Relaxed surfaces of W3SbSe5 (Cm)

Miller indices refer to the conventional cell with roughly a = 17.5 Å, b = 10.1 Å, c = 9.7 Å, beta = 137.8°. A slab's termination, or an adsorbate's site, needn't be the most stable one. Unless it was free, the lattice is the bulk crystal's, which may come from another functional.

A (001) slab (6 Sb, 30 Se and 18 W atoms), relaxed in r2SCAN+rVV10 with the first 18 atoms held:
54
Lattice="10.0876 0 0 -5.0489 8.7331 0 0 0 24.9425" pbc="T T F"
Se -4.47 8.399 10.759
Se 2.268 2.543 10.904
Se -1.11 2.572 10.925
Se -2.822 5.512 10.918
Se 3.972 5.496 10.904
Se -1.146 8.418 10.918
Se 2.256 8.407 10.925
Sb 0.656 5.442 11.1
Sb 5.629 2.573 11.167
Sb 1.937 4.702 13.776
Se 0.321 1.717 13.986
Se 3.712 1.746 14.01
Se 5.385 4.646 14.01
Se -1.383 4.677 14.012
Se 0.297 7.589 14.012
Se 3.713 7.596 13.986
Se -3.031 7.569 14.103
Se 7.052 1.752 14.174
Sb -4.486 8.408 7.233
Se -1.118 2.583 7.593
Se 2.273 2.574 7.583
Se -2.767 5.493 7.586
Se 3.948 5.477 7.583
Se -1.102 8.379 7.586
Se 2.243 8.408 7.593
Se 5.632 2.57 7.714
Se 0.581 5.485 7.74
W 2.28 0.633 9.217
W 8.96 0.651 9.237
W 5.632 6.442 9.217
W 5.606 0.575 9.288
W 0.582 3.449 9.265
W 3.912 3.563 9.274
W 7.347 3.592 9.288
W -1.172 6.496 9.292
W 2.344 6.503 9.265
W 1.992 2.643 15.609
W 3.747 5.686 15.609
W -1.303 2.743 15.668
W 5.326 2.747 15.686
W -3.05 5.624 15.686
W 0.232 5.686 15.654
W -4.722 8.545 15.675
W 2.012 8.488 15.668
W -1.357 8.559 15.686
Se 2.002 4.665 17.149
Se 0.34 1.753 17.321
Se 3.663 1.768 17.327
Se -1.366 4.66 17.334
Se 5.342 4.677 17.327
Se 0.32 7.583 17.334
Se 3.691 7.561 17.321
Sb 7.058 1.748 17.614
Sb -3.043 7.576 17.67

A (110) slab (6 Sb, 30 Se and 18 W atoms), relaxed in r2SCAN+rVV10 with the first 18 atoms held:
54
Lattice="8.2499 0 0 4.4245 9.0655 0 0 0 29.0174" pbc="T T F"
Sb 2.744 4.843 12.31
Se 1.093 1.954 12.407
Se 4.049 8.043 12.379
W 7.719 0.885 14.037
Se 8.374 6.191 13.985
Se 5.292 0.169 14.081
Se 6.774 3.231 14.075
W 9.231 3.82 14.102
W 10.798 6.939 14.072
Se 3.148 2.821 14.923
Se 4.669 5.88 14.916
Se 6.032 8.935 14.951
W 3 4.801 16.503
Se 10.303 7.129 16.545
W 1.583 1.777 16.625
Se 8.819 4.094 16.58
W 4.509 7.771 16.596
Sb 7.162 1.176 16.702
Se 5.052 0.341 7.438
Se 6.298 3.447 7.403
Se 7.697 6.522 7.44
Sb 5.589 7.576 8.582
W 5.132 2.154 9.194
W 6.588 5.081 9.244
W 8.187 8.287 9.229
Se 2.721 1.509 9.277
Se 4.129 4.467 9.329
Se 8.791 4.093 9.841
Se 10.293 7.116 9.875
Se 7.256 1.113 9.967
W 8.654 6.027 11.475
W 7.21 3.083 11.573
Se 7.646 8.346 11.647
W 10.097 8.991 11.588
Se 6.206 5.413 11.664
Sb 4.523 2.442 11.83
Se 6.72 6.731 17.391
Se 5.122 3.758 17.461
Se 3.733 0.847 17.575
W 4.803 5.788 18.872
W 6.334 8.711 18.868
W 3.287 2.952 19.026
Se 9.134 2.038 19.105
Sb 10.281 5.371 19.226
Se 12.115 8.134 19.212
Se 6.621 5.155 20.592
Sb 8.267 7.938 20.704
Se 4.82 2.113 20.835
W 2.357 1.097 21.007
W 4.25 4.743 21.105
W 5.543 7.448 21.085
Se 2.075 3.584 21.574
Se 0.658 0.436 22.562
Se 3.642 6.551 22.556

A (20-1) slab (12 Sb, 60 Se and 36 W atoms), relaxed in r2SCAN+rVV10 with the first 48 atoms held:
108
Lattice="8.2499 0 0 -4.072 15.9622 0 0 0 31.882" pbc="T T F"
Sb -1.328 5.343 12.938
Sb 0.761 13.324 12.938
Se 0.597 2.542 13.07
Se 4.699 7.915 13.07
Se 2.686 10.523 13.07
Se -1.462 15.896 13.07
Se 6.231 0.595 13.72
Se 4.302 3.321 13.667
Se 2.154 5.878 13.72
Se 0.07 8.576 13.72
Se -1.859 11.302 13.667
Se 4.242 13.859 13.72
W 0.437 0.337 14.31
W 6.726 2.995 14.346
W 4.601 5.749 14.346
W 2.526 8.318 14.31
W 0.565 10.976 14.346
W -1.56 13.73 14.346
Se 1.96 1.513 15.946
Se -0.023 4.236 15.941
Se 6.181 6.886 15.941
Se 4.049 9.494 15.946
Se 2.066 12.217 15.941
Se 0.02 14.867 15.941
Se 5.644 2.238 16.513
Se 3.595 4.893 16.513
Se -0.517 10.219 16.513
Se -2.566 12.875 16.513
Sb 1.354 7.414 16.612
Sb 3.443 15.395 16.612
W 6.023 4.649 17.124
W -0.138 12.63 17.124
W -0.178 2.047 17.205
W 4.024 7.29 17.205
W 1.911 10.028 17.205
W -2.137 15.272 17.205
Se 3.5 0.579 18.747
Se 1.446 3.24 18.747
Se 5.589 8.56 18.747
Se 3.535 11.221 18.747
Se -0.729 5.806 18.808
Se 1.36 13.787 18.808
Se 7.126 1.246 19.41
Se 3.01 6.578 19.41
Se 0.965 9.227 19.41
Se -3.151 14.559 19.41
Sb 4.946 3.818 19.538
Sb -1.215 11.799 19.538
Se 6.708 0.924 6.871
Se 2.957 6.613 6.918
Se 5.397 4.163 7.237
Se -0.79 12.092 7.236
Se -2.518 15.233 7.425
Se -0.143 8.119 7.545
Sb 3.392 2.663 7.727
Sb 5.365 10.566 7.74
Se 3.275 13.407 8.015
W 5.924 2.104 8.829
W 3.568 5.249 8.848
W -0.401 10.128 8.828
W -2.602 13.115 8.779
W 3.606 15.782 8.788
W 1.864 7.448 8.895
Se -0.892 3.559 10.127
Se 1.185 11.495 10.117
Se 5.334 6.237 10.159
Se 3.259 8.904 10.229
Se -0.851 14.197 10.175
Se 1.108 0.884 10.256
Se 4.711 1.523 10.857
Se 2.657 4.205 10.857
Se -1.447 9.483 10.898
Se 4.774 12.181 10.901
Sb 0.469 6.679 10.964
Sb 2.57 14.723 11.012
W 5.169 4.001 11.39
W -0.988 11.966 11.377
W 7.2 1.384 11.501
W 3.173 6.649 11.498
W 1.046 9.335 11.486
W -2.994 14.603 11.527
W 1.327 1.041 20.04
W 3.439 9.023 19.992
W -0.665 3.62 20.112
W 1.424 11.626 20.106
W -0.737 14.403 20.098
W 5.449 6.424 20.171
Sb 3.263 2.357 21.47
Sb 5.325 10.43 21.526
Se 2.909 13.147 21.574
Se 0.876 15.679 21.569
Se 0.937 4.907 21.762
Se 0.34 0.168 22.208
W -1.427 5.62 22.331
W 5.308 7.849 22.312
Se -1.769 13.604 22.288
Se 4.349 5.543 22.371
Se 2.798 8.484 22.447
Se 0.467 10.982 22.405
Se 6.706 3.03 22.516
W 0.974 2.468 22.717
W 0.672 13.506 22.721
W 2.932 11.029 22.805
W 2.788 0.056 22.889
Se -0.844 7.647 23.549
Se 2.026 1.671 24.746
Se 0.256 14.779 24.711
Se 3.437 11.398 24.966

A (11-2) slab (9 Sb, 45 Se and 27 W atoms), relaxed in r2SCAN+rVV10 with the first 30 atoms held:
81
Lattice="10.0876 0 0 -3.6288 15.1544 0 0 0 27.8022" pbc="T T F"
Sb -0.527 14.189 12.094
W 2.737 9.865 12.187
W 6.155 9.893 12.184
W -0.602 9.991 12.228
Se 2.792 14.112 12.319
Se 6.112 14.142 12.33
Se 6.105 7.444 12.848
Se 2.812 7.424 12.854
Sb -0.666 7.41 13.049
W -2.325 12.534 13.345
W 1.165 12.508 13.388
Se 4.717 1.652 13.547
W 4.466 12.58 13.453
Se 1.327 1.615 13.556
Se 8.075 1.541 13.702
Se -2.279 10.12 14.096
Se 1.1 10.085 14.102
Sb 4.449 9.983 14.322
W 3.042 0.111 14.619
W 2.681 15.147 14.633
W 6.195 15.134 14.662
Se -0.308 4.234 14.779
Se 6.364 4.238 14.753
Se 3.021 4.213 14.871
Se -0.59 12.789 15.181
Se 2.773 12.712 15.328
Se 6.174 12.705 15.317
W 1.317 2.625 15.878
W 4.735 2.653 15.876
W 8.066 2.751 15.92
Se -0.752 3.321 6.156
Se 5.933 3.277 6.311
Se 2.538 4.074 7.011
W 7.775 3.49 8.077
W 0.538 3.135 8.195
Se 7.849 6.058 8.318
Sb 4.528 6.311 8.268
W 4.685 3.526 8.372
Se 0.974 6.497 8.567
Se 2.684 2.288 9.595
W 2.507 4.844 9.578
Se 6.36 2.282 9.836
W -0.515 4.856 9.795
W 6.317 4.852 9.9
Se 2.789 8.841 9.87
Se 6.142 8.806 9.864
Se -0.628 8.819 9.984
Sb 9.316 1.987 10.131
W 4.45 7.231 10.93
W 1.127 7.25 10.977
W 7.766 7.189 10.964
Se -2.296 11.488 11.049
Se 1.111 11.474 11.072
Se 4.443 11.45 11.172
Se 4.328 4.773 11.459
Se 1.141 4.798 11.67
Se 7.922 4.771 11.808
Sb 8.184 6.957 15.666
Se 1.359 6.801 15.976
Se 4.652 6.82 16.038
Se 1.379 0.179 16.556
Se 4.692 0.202 16.553
Sb 8.061 0.094 16.794
Se -0.6 9.12 17.002
W -0.304 5.24 17.111
W 6.344 5.273 17.12
W 2.988 5.276 17.157
Se 6.263 9.421 17.345
Se 2.915 9.446 17.746
Se -0.343 2.788 17.799
Se 6.38 2.826 17.801
Sb 3.032 2.649 18.062
W 1.13 7.701 18.288
W 7.848 7.756 18.314
W 4.734 7.724 18.356
Se 4.678 5.313 19.045
Se 8.046 5.362 18.988
Se 1.309 5.367 19.086
Se -0.483 8.35 20.039
Sb 2.916 8.6 20.223
Se 6.301 7.931 20.276

A (10-1) slab (9 Sb, 45 Se and 27 W atoms), relaxed in r2SCAN+rVV10 with the first 27 atoms held:
81
Lattice="10.0824 0 0 0 11.8815 0 0 0 28.7106" pbc="T T F"
Se 3.367 5.002 12.081
Se 6.715 5.002 12.081
Se 0 4.941 12.152
W 0 2.427 12.408
W 3.302 2.503 12.38
W 6.781 2.503 12.38
Se 5.041 0.822 13.151
Se 1.704 0.765 13.287
Se 8.378 0.765 13.287
Se 1.681 7.41 13.624
Se 8.402 7.41 13.624
Se 5.041 7.347 13.777
W 5.041 4.822 13.977
W 1.729 4.902 14.009
W 8.353 4.902 14.009
Se 3.364 3.153 14.832
Se 6.718 3.153 14.832
Sb 0 9.948 14.969
Sb 0 3.063 15.07
Se 3.394 9.912 15.196
Se 6.689 9.912 15.196
W 0 7.287 15.501
W 3.284 7.402 15.591
W 6.798 7.402 15.591
Se 1.673 5.636 16.43
Se 8.409 5.636 16.43
Sb 5.041 5.622 16.63
Se 3.437 5.815 6.633
Se 6.645 5.815 6.633
Se 0 6.392 6.818
Se 5.041 9.775 7.225
Se 1.653 9.693 7.266
Se 8.43 9.693 7.266
W 5.041 7.411 7.675
W 2.064 7.388 7.801
W 8.018 7.388 7.801
Se 3.353 0.201 8.882
Se 6.729 0.201 8.882
Se 0 0.102 9.021
W 3.349 9.556 9.191
W 6.733 9.556 9.191
W 0 9.452 9.253
Se 1.696 7.723 10.135
Se 8.386 7.723 10.135
Sb 5.041 2.776 10.228
Sb 5.041 7.486 10.259
Se 1.655 2.596 10.478
Se 8.428 2.596 10.478
W 5.041 0.049 10.762
W 1.755 0.086 10.853
W 8.327 0.086 10.853
Se 3.401 10.213 11.639
Se 6.681 10.213 11.639
Sb 0 10.184 11.884
Se 1.667 0.49 16.794
Se 8.416 0.49 16.794
Se 5.041 0.453 16.852
W 1.738 9.886 17.102
W 5.041 9.87 17.143
W 8.344 9.886 17.102
Se 0 8.179 17.86
Se 3.344 8.143 18.001
Se 6.739 8.143 18.001
Se 3.332 2.848 18.407
Se 6.75 2.848 18.407
Se 0 2.89 18.505
W 3.3 0.239 18.703
W 6.783 0.239 18.703
W 0 0.296 18.707
Se 1.632 10.442 19.568
Se 8.45 10.442 19.568
Sb 5.041 10.283 19.881
W 5.041 2.361 20.143
W 1.703 2.551 20.295
W 8.38 2.551 20.295
Se 3.338 0.873 21.234
Se 6.744 0.873 21.234
Sb 0 0.826 21.546
Sb 5.041 4.533 21.517
Se 2.039 4.454 21.56
Se 8.043 4.454 21.56

A (111) slab (9 Sb, 45 Se and 27 W atoms), relaxed in r2SCAN+rVV10 with the first 30 atoms held:
81
Lattice="10.0876 0 0 1.4304 14.0152 0 0 0 28.5904" pbc="T T F"
W 7.061 6.111 11.948
W 3.721 6.001 12.022
W 10.391 6.016 11.998
Sb 1.937 0.811 12.54
Se 8.705 0.941 12.738
Se 5.385 0.968 12.722
Se 5.359 7.65 13.022
Se 8.737 7.666 12.99
W 1.996 3.465 13.237
Sb 2.01 7.76 13.237
W 8.817 3.404 13.339
W 5.302 3.419 13.367
Se 5.144 12.349 14.049
Se 1.728 12.367 14.069
Se 8.487 12.426 14.141
Se 10.441 5.04 14.34
Se 3.647 5.032 14.359
Sb 7.125 5.178 14.49
W 3.735 0.785 14.614
W 7.032 0.898 14.644
W 0.245 0.803 14.661
Se 6.79 9.81 15.353
Se 10.181 9.795 15.388
Se 1.999 2.392 15.537
Se 3.433 9.865 15.536
Se 5.323 2.448 15.687
Se 8.725 2.461 15.689
W 3.442 12.359 15.939
W 10.19 12.249 16.014
W 6.773 12.264 15.989
Se 8.799 11.055 7.448
Se 5.634 10.719 7.484
Se 2.102 11.546 7.655
Sb 6.951 8.395 8.257
Se 3.676 8.583 8.756
Se 10.412 8.652 8.77
W 3.898 11.005 9.386
W 7.236 10.974 9.392
W 10.385 11.069 9.402
Sb 2.149 13.118 9.831
Se 5.493 12.763 9.949
Se 5.367 6.104 10.077
Se 8.723 6.169 10.05
Se 2.018 6.14 10.151
Se 8.791 12.748 10.254
W 8.674 8.668 10.641
W 2.018 8.627 10.655
W 5.388 8.587 10.671
Se 3.707 3.531 11.382
Se 10.399 3.546 11.353
Se 7.055 3.601 11.515
Se 3.71 10.209 11.714
Se 10.409 10.183 11.725
Se 7.03 10.202 11.759
Se 1.892 7.266 16.729
Se 4.992 7.321 16.653
Sb 8.535 6.935 16.755
Se 1.742 13.904 17.023
Se 5.132 13.918 16.995
Sb 7.052 0.035 17.274
W 8.471 9.699 17.266
W 1.728 9.784 17.346
W 5.173 9.773 17.34
Se 6.511 4.663 18.077
Se 6.86 11.35 18.341
Se 10.095 11.33 18.353
Se 3.097 3.464 18.609
W 6.456 7.233 18.603
Sb 3.464 11.581 18.609
W 3.486 7.418 18.717
W 10.586 7.383 18.724
Se 9.773 3.57 18.823
W 8.607 5.652 19.265
W 1.509 5.208 19.501
W 4.483 5.206 19.481
Se 8.428 8.586 19.581
Se 5.143 8.989 19.778
Se 1.853 9.101 19.851
Se 6.589 5.998 20.89
Se 10.135 6.222 21.197
Sb 3.256 6.304 21.48

A (20-1) slab (6 Sb, 30 Se and 18 W atoms), relaxed in r2SCAN+rVV10 with the first 18 atoms held:
54
Lattice="8.2499 0 0 -2.089 7.9811 0 0 0 30.4762" pbc="T T F"
Se 4.75 0.579 13.179
Se 6.804 3.24 13.179
Se 0.729 5.806 13.24
Se 1.124 1.246 13.842
Se 5.24 6.578 13.842
Sb 3.303 3.818 13.97
W 6.916 1.03 14.39
W 0.661 3.639 14.535
W 2.808 6.421 14.535
Sb 5.154 2.39 15.941
Se -0.874 4.962 16.072
Se 1.14 7.57 16.072
Se 7.774 0.368 16.67
Se 1.672 2.925 16.723
Se 3.755 5.623 16.723
W 5.349 0.042 17.349
W 7.475 2.796 17.349
W 1.3 5.365 17.313
Sb 1.621 5.117 7.155
Se -0.589 2.553 7.557
Se 3.542 7.905 7.557
Se 3.658 3.545 7.749
Se 1.862 0.614 8.168
Se 6.039 6.025 8.168
W 7.732 0.399 8.885
W 1.442 2.988 8.9
W 3.635 5.829 8.9
Se 6.189 1.591 10.445
Se -0.022 4.284 10.405
Se 2.011 6.918 10.405
Se 2.62 2.228 10.964
Se 4.669 4.883 10.964
Sb -1.291 7.365 11.088
W 0.159 2.053 11.613
W 2.229 4.648 11.554
W 4.215 7.307 11.613
Se 3.827 1.328 18.912
Se 5.846 3.943 18.912
Se -0.086 6.435 19.225
Se 0.265 1.74 19.46
Se 4.545 7.284 19.46
Sb 2.445 4.481 19.651
W 6.045 1.702 20.119
W -0.294 3.99 20.188
W 2.227 7.255 20.188
W 0.882 5.687 21.746
Se 4.388 2.981 21.826
Se 2.67 0.193 22.068
Se 6.651 5.349 22.068
Se 0.944 3.229 22.437
Se 3.276 6.25 22.437
W 5.124 0.777 22.58
W 6.707 2.827 22.58
Sb 6.841 1.088 24.576

A (51-1) slab (15 Sb, 75 Se and 45 W atoms), relaxed in r2SCAN+rVV10 with the first 51 atoms held:
135
Lattice="14.088 0 0 -8.5834 14.0605 0 0 0 28.8551" pbc="T T F"
Se 2.583 13.575 11.874
Se 3.677 4.326 11.959
Se -3.896 8.992 11.99
Se 5.935 6.976 12.14
Se -0.521 2.354 12.211
Se -1.61 11.651 12.197
W 8.376 7.338 12.63
W 1.951 2.637 12.711
W 0.824 11.997 12.764
Sb 6.219 2.326 12.921
Se -1.496 6.85 12.938
Se 5.05 11.556 12.87
Se 1.854 0.138 13.105
Sb 8.219 4.633 13.068
Se 0.796 9.504 13.147
W 10.866 5.116 13.613
W 3.257 9.943 13.58
W 4.283 0.513 13.725
Se 7.49 9.378 13.833
Se 8.498 0.024 13.862
Sb 1.052 4.895 13.972
Se 10.793 2.641 14.058
Se -4.334 12.06 14.051
Se 3.29 7.484 14.154
W -0.856 3.043 14.618
W 5.772 7.699 14.573
W -1.892 12.467 14.583
Se -4.29 7.135 14.723
Se 3.319 2.552 14.839
Se 2.31 11.947 14.808
Se 13.151 0.537 14.989
Se 5.606 5.212 15.046
Se -1.888 9.974 15.06
W 1.504 0.898 15.479
W 8.039 5.558 15.613
W 0.583 10.258 15.56
Se -1.822 5.116 15.719
Se 5.72 0.41 15.787
Sb 4.851 9.947 15.77
Sb -7.236 12.254 15.917
Se 8.012 3.064 15.996
Se 0.486 7.758 15.954
W 10.473 3.503 16.429
W -4.59 12.737 16.462
W 2.915 8.134 16.574
Se 0.617 2.939 16.682
Se 7.13 7.645 16.711
Sb -0.316 12.516 16.821
Se 2.882 5.62 16.9
Se -4.663 10.262 16.907
Se 10.506 1.044 17.003
Se -0.458 8.005 7.064
Sb 2.507 2.956 7.285
Se -4.873 8.094 7.314
Se 1.292 13.133 7.313
Sb 9.246 1.763 7.468
Se 3.99 6.469 7.819
Se -5.786 10.975 7.814
W -2.644 8.157 8.236
Se 4.784 1.651 8.3
Se 4.048 10.824 8.274
W 4.324 4.335 8.541
Se -2.877 5.706 8.538
W -0.591 6.533 9.004
W 3.101 13.076 9.025
Se 11.46 1.495 9.063
Se -3.045 10.38 9.094
W 7.198 1.809 9.196
Se -0.203 4.021 9.188
W 6.439 10.968 9.237
Se -1.518 13.394 9.273
Se 6.336 8.533 9.351
W -5.264 9.094 9.78
W 0.825 14.039 9.786
W 2.245 4.137 9.933
Se 5.461 13.212 9.947
Se 6.371 4.04 9.99
Sb 1.087 11.229 10.065
Se 2.128 1.703 10.348
Se 8.669 6.591 10.259
Sb -1.019 8.78 10.503
W 4.543 2.308 10.776
Se 1.294 6.399 10.763
W -2.981 6.833 10.812
W 3.795 11.365 10.835
Se 8.762 1.944 11.118
Se 3.554 8.955 11.227
Se 11.134 4.338 11.276
Sb -6.034 11.344 11.274
Se -3.962 13.896 11.308
W 7.089 0.113 11.723
W -0.532 4.828 11.721
W 6.007 9.462 11.74
W 12.988 1.272 17.409
W 5.325 6.022 17.434
W -2.233 10.692 17.488
Se 2.981 0.749 17.552
Se 9.519 5.517 17.669
Se -2.248 8.143 17.733
Se 1.997 10.22 17.658
Se 5.318 3.467 17.771
Se 4.278 12.796 17.785
W 0.238 8.565 18.34
W 7.791 3.823 18.394
W -7.353 13.224 18.39
Se 4.4 8.055 18.613
Se -3.195 12.76 18.614
Sb -2.059 3.477 18.672
Sb -0.012 5.679 18.703
Se 7.676 1.26 18.851
Se 6.567 10.678 18.932
W -4.999 11.19 19.201
W 2.688 6.35 19.281
W 10.174 1.637 19.438
Se 0.354 1.279 19.523
Se -0.719 10.619 19.572
Se 1.622 13.228 19.734
Sb 6.937 6.201 19.755
Se 2.71 3.952 19.931
W 5.364 4.091 20.11
W -2.157 8.728 20.083
Se -4.8 8.792 20.127
W 4.26 13.561 20.093
Se 1.806 8.478 20.524
Se 9.184 3.757 20.638
Se -5.963 13.192 20.604
W -0.237 7.217 20.761
W 7.106 2.512 20.85
W 5.975 12.002 20.911
Se 4.205 6.048 21.284
Se 11.617 1.387 21.415
Sb -3.69 10.616 21.557
Se -2.193 7.251 22.118
Se 5.188 2.614 22.216
Se 4.061 12.128 22.265
